Relaxed structures from a DFT study of the gas-phase silylation WF6 + SiH2Cl2 → W(SiHCl2)F5 + HF

They can include metastable forms and fragments. Learned potentials proposed many of the starting structures.

A free molecule (2 Cl, 5 F, 1 H, 1 Si and 1 W atoms, singlet), relaxed in ωB97X-D3(BJ):
10
pbc="F F F"
W 0.27 0.755 0.74
Cl -1.92 -0.371 -1.997
Si -0.229 -0.983 -1.057
H 0.87 -1.108 -2.026
Cl -0.503 -2.744 -0.085
F -1.413 0.111 1.166
F -0.509 2.419 0.955
F 0.892 1.59 -0.803
F 0.64 0.457 2.529
F 1.902 -0.125 0.577
